Relaxed crystal structures

Rb3TiF6 (I4/mmm), relaxed in r2SCAN+U:
{"group": "I4/mmm", "cell": {"a": 6.524, "c": 9.075}, "sites": [["Rb", "2a", 0, 0, 0], ["Rb", "4d", 0, 0.5, 0.25], ["Ti", "2b", 0, 0, 0.5], ["F", "4e", 0, 0, 0.2877], ["F", "8h", 0.2832, 0.2832, 0]]}

Rb2TiF6 (P-3m1), relaxed in r2SCAN+U:
{"group": "P-3m1", "cell": {"a": 5.916, "c": 4.76}, "sites": [["Ti", "1a", 0, 0, 0], ["Rb", "2d", "1/3", "2/3", 0.7004], ["F", "6i", 0.1522, 0.8478, 0.22]]}

RbTiF4 (P4/mbm), relaxed in r2SCAN+U:
{"group": "P4/mbm", "cell": {"a": 5.474, "c": 6.444}, "sites": [["Ti", "2a", 0, 0, 0], ["Rb", "2c", 0, 0.5, 0.5], ["F", "4e", 0, 0, 0.2956], ["F", "4g", 0.3208, 0.8208, 0]]}

RbTiF5 (R32), relaxed in r2SCAN+U:
{"group": "R32", "cell": {"a": 6.953, "c": 9.295}, "sites": [["Ti", "3a", 0, 0, 0], ["Rb", "3b", 0, 0, 0.5], ["F", "6c", 0, 0, 0.1982], ["F", "9d", 0.2597, 0, 0]]}

RbTiF5 (P4/mmm), relaxed in r2SCAN+U:
{"group": "P4/mmm", "cell": {"a": 5.643, "c": 3.91}, "sites": [["Rb", "1a", 0, 0, 0], ["Ti", "1d", 0.5, 0.5, 0.5], ["F", "1c", 0.5, 0.5, 0], ["F", "4k", 0.2693, 0.2693, 0.5]]}

Rb2Ti3F14 (P321), relaxed in r2SCAN+U:
{"group": "P321", "cell": {"a": 5.117, "c": 13.714}, "sites": [["Ti", "2d", "1/3", "2/3", 0.0905], ["Ti", "1b", 0, 0, 0.5], ["Rb", "2d", "1/3", "2/3", 0.6949], ["F", "3e", 0.5937, 0, 0], ["F", "6g", 0.296, 0.9414, 0.161], ["F", "2c", 0, 0, 0.3647], ["F", "3f", 0.352, 0, 0.5]]}

RbTiF5 (P63/m), relaxed in r2SCAN+U:
{"group": "P6_3/m", "cell": {"a": 5.132, "c": 10.28}, "sites": [["Rb", "2b", 0, 0, 0], ["Ti", "2c", "1/3", "2/3", 0.25], ["F", "4f", "1/3", "2/3", 0.0692], ["F", "6h", 0.6912, 0.6817, 0.25]]}

RbTiF5 (R-3c), relaxed in r2SCAN+U:
{"group": "R-3c", "cell": {"a": 5.108, "c": 30.793}, "sites": [["Rb", "6b", 0, 0, 0], ["Ti", "6a", 0, 0, 0.25], ["F", "12c", 0, 0, 0.3104], ["F", "18e", 0.3523, 0, 0.25]]}

Rb2Ti3F14 (P-6), relaxed in r2SCAN+U:
{"group": "P-6", "cell": {"a": 5.215, "c": 14.021}, "sites": [["Ti", "2h", "1/3", "2/3", 0.1027], ["Ti", "1b", 0, 0, 0.5], ["Rb", "2i", "2/3", "1/3", 0.3121], ["F", "3j", 0.3393, 0.4038, 0], ["F", "6l", 0.3265, 0.9595, 0.1675], ["F", "2g", 0, 0, 0.3678], ["F", "3k", 0.3533, 0.0157, 0.5]]}

RbTiF5 (P21), relaxed in r2SCAN+U:
{"group": "P2_1", "cell": {"a": 8.434, "b": 4.943, "c": 6.18, "beta": 120.4}, "sites": [["Rb", "2a", 0.3178, 0, 0.6112], ["Ti", "2a", 0.8249, 0.1162, -0.0066], ["F", "2a", 0.9662, 0.2501, 0.3116], ["F", "2a", 0.7067, -0.0206, 0.6697], ["F", "2a", 1.0058, 0.8164, 0.0936], ["F", "2a", 0.675, 0.4091, -0.1182], ["F", "2a", 0.6772, 0.9377, 0.0796]]}

RbBeTiF7 (P3), relaxed in r2SCAN+U:
{"group": "P3", "cell": {"a": 4.909, "c": 7.165}, "sites": [["Rb", "1a", 0, 0, 0.661], ["Ti", "1b", "1/3", "2/3", 0.2112], ["Be", "1c", "2/3", "1/3", 0.9569], ["F", "1c", "2/3", "1/3", 0.7478], ["F", "3d", 0.3976, 0.3923, 0.0293], ["F", "3d", 0.3192, 0.9687, 0.3413]]}
